Relaxed surfaces of GaAs5 (Pbam)

Miller indices refer to the conventional cell with roughly a = 14.7 Å, b = 10.2 Å, c = 3.7 Å. A slab's termination, or an adsorbate's site, needn't be the most stable one. Unless it was free, the lattice is the bulk crystal's, which may come from another functional.

A (100) slab (20 As and 4 Ga atoms), relaxed in r2SCAN+rVV10 with the first 10 atoms held:
24
Lattice="3.7702 0 0 0 10.2588 0 0 0 27.1419" pbc="T T F"
As 0 1.327 10.712
Ga 0 5.846 11.442
As 1.885 9.099 11.647
As 1.885 4.51 12.205
As 0 7.93 12.779
As 0 2.329 14.363
As 1.885 5.749 14.937
As 1.885 1.16 15.495
Ga 0 4.412 15.7
As 0 8.931 16.43
As 0 2.774 6.998
As 1.885 9.603 7.527
As 1.885 3.946 8.109
Ga 0 0.675 8.316
As 0 6.484 9.035
As 1.885 8.05 9.359
As 1.885 2.882 10.393
As 1.885 7.376 16.749
As 1.885 2.209 17.783
As 0 3.774 18.107
Ga 0 9.584 18.826
As 1.885 6.313 19.033
As 1.885 0.656 19.615
As 0 7.484 20.144

A (310) slab (60 As and 12 Ga atoms), relaxed in r2SCAN+rVV10 with the first 40 atoms held:
72
Lattice="3.7702 0 0 0 34.1437 0 0 0 29.8483" pbc="T T F"
As 0 7.783 11.412
As 1.885 11.299 11.445
As 1.885 18.951 11.471
As 1.885 29.487 11.981
Ga 0 27.952 12.09
As 1.885 9.052 12.387
As 0 14.63 12.408
Ga 0 12.173 12.711
Ga 0 21.971 12.695
As 0 19.514 12.998
As 1.885 25.091 13.019
Ga 0 6.192 13.316
As 1.885 4.657 13.425
As 1.885 15.193 13.935
As 1.885 22.845 13.961
As 0 26.36 13.994
As 1.885 30.155 14.324
As 0 1.757 14.425
As 0 31.709 14.705
As 1.885 0.213 14.94
As 1.885 9.035 14.908
As 0 11.682 15.143
As 0 7.491 15.423
As 1.885 13.236 15.525
As 0 17.03 15.855
As 1.885 20.546 15.887
As 1.885 28.198 15.913
As 1.885 4.59 16.423
Ga 0 3.055 16.533
As 1.885 18.3 16.83
As 0 23.877 16.85
Ga 0 31.218 17.137
Ga 0 21.42 17.154
As 0 28.761 17.44
As 1.885 0.195 17.461
Ga 0 15.439 17.758
As 1.885 13.904 17.867
As 0 1.464 18.436
As 1.885 24.44 18.377
As 1.885 32.092 18.404
As 1.885 2.114 6.955
As 0 32.766 7.336
As 0 5.483 7.938
As 1.885 0.015 8.111
Ga 0 3.023 8.219
As 1.885 6.074 9.444
Ga 0 31.444 9.41
As 1.885 29.957 9.549
As 1.885 20.798 9.756
As 0 26.687 9.983
As 0 22.325 10.256
As 1.885 25.136 10.484
As 1.885 0.263 10.64
As 0 2.601 10.67
As 1.885 4.131 11.055
As 0 32.962 11.327
As 0 10.429 18.521
As 1.885 5.116 18.793
As 0 6.646 19.178
As 1.885 8.984 19.208
As 1.885 18.255 19.364
As 0 21.066 19.592
As 0 16.704 19.866
As 1.885 22.592 20.093
As 1.885 13.434 20.299
As 1.885 3.173 20.405
Ga 0 11.947 20.438
Ga 0 6.224 21.629
As 1.885 9.232 21.738
As 0 3.764 21.91
As 0 10.624 22.512
As 1.885 7.133 22.893

A (110) slab (40 As and 8 Ga atoms), relaxed in r2SCAN+rVV10:
48
Lattice="3.7702 0 0 0 17.9956 0 0 0 31.9169" pbc="T T F"
As 1.885 7.408 6.684
As 1.885 5.01 7.429
As 0 8.517 7.864
As 0 4.748 9.026
As 1.885 10.789 9.38
As 0 12.409 9.593
Ga 0 7.057 9.825
As 0 1.164 10.561
As 1.885 15.667 11.141
As 1.885 7.226 11.383
As 1.885 9.639 11.648
Ga 0 17.018 11.817
As 1.885 2.046 11.893
Ga 0 12.52 12.026
As 1.885 4.509 12.094
As 1.885 13.852 12.732
As 0 10.327 13.105
Ga 0 4.684 13.628
As 1.885 1.121 14.228
As 0 17.514 14.206
As 0 7.006 14.493
As 1.885 13.589 15.259
As 0 3.191 15.619
As 1.885 11.089 15.807
As 1.885 6.907 16.11
As 0 14.805 16.298
As 1.885 4.407 16.658
As 0 10.989 17.424
As 0 0.481 17.71
As 1.885 16.874 17.689
Ga 0 13.312 18.289
As 0 7.669 18.812
As 1.885 4.144 19.185
As 1.885 13.487 19.823
Ga 0 5.475 19.89
As 1.885 15.95 20.024
Ga 0 0.977 20.1
As 1.885 8.357 20.269
As 1.885 10.769 20.534
As 1.885 2.328 20.776
As 0 16.832 21.356
Ga 0 10.938 22.092
As 0 5.586 22.324
As 1.885 7.207 22.537
As 0 13.247 22.891
As 0 9.478 24.052
As 1.885 12.985 24.488
As 1.885 10.588 25.233

A (110) slab (40 As and 8 Ga atoms), relaxed in r2SCAN+rVV10:
48
Lattice="3.7702 0 0 0 17.9956 0 0 0 31.9169" pbc="T T F"
As 1.885 7.442 6.627
As 1.885 5.042 7.385
As 0 8.528 7.829
As 0 4.754 8.977
As 1.885 10.826 9.278
As 0 12.446 9.498
Ga 0 7.058 9.783
As 0 1.225 10.604
As 1.885 15.724 11.112
As 1.885 7.244 11.336
As 1.885 9.667 11.545
Ga 0 17.059 11.819
Ga 0 12.562 11.93
As 1.885 2.087 11.951
As 1.885 4.549 12.136
As 1.885 13.874 12.667
As 0 10.362 12.997
Ga 0 4.75 13.672
As 0 17.526 14.215
As 1.885 1.137 14.276
As 0 7.087 14.496
As 1.885 13.49 15.201
As 0 3.282 15.678
As 1.885 10.963 15.804
As 1.885 7.033 16.112
As 0 14.714 16.239
As 1.885 4.505 16.716
As 0 10.908 17.42
As 1.885 16.859 17.64
As 0 0.469 17.702
Ga 0 13.246 18.245
As 0 7.634 18.92
As 1.885 4.122 19.25
As 1.885 13.446 19.78
Ga 0 5.434 19.987
As 1.885 15.908 19.965
Ga 0 0.937 20.098
As 1.885 8.329 20.372
As 1.885 10.751 20.58
As 1.885 2.272 20.805
As 0 16.77 21.313
Ga 0 10.937 22.134
As 0 5.549 22.419
As 1.885 7.169 22.639
As 0 13.242 22.94
As 0 9.468 24.088
As 1.885 12.953 24.532
As 1.885 10.554 25.29
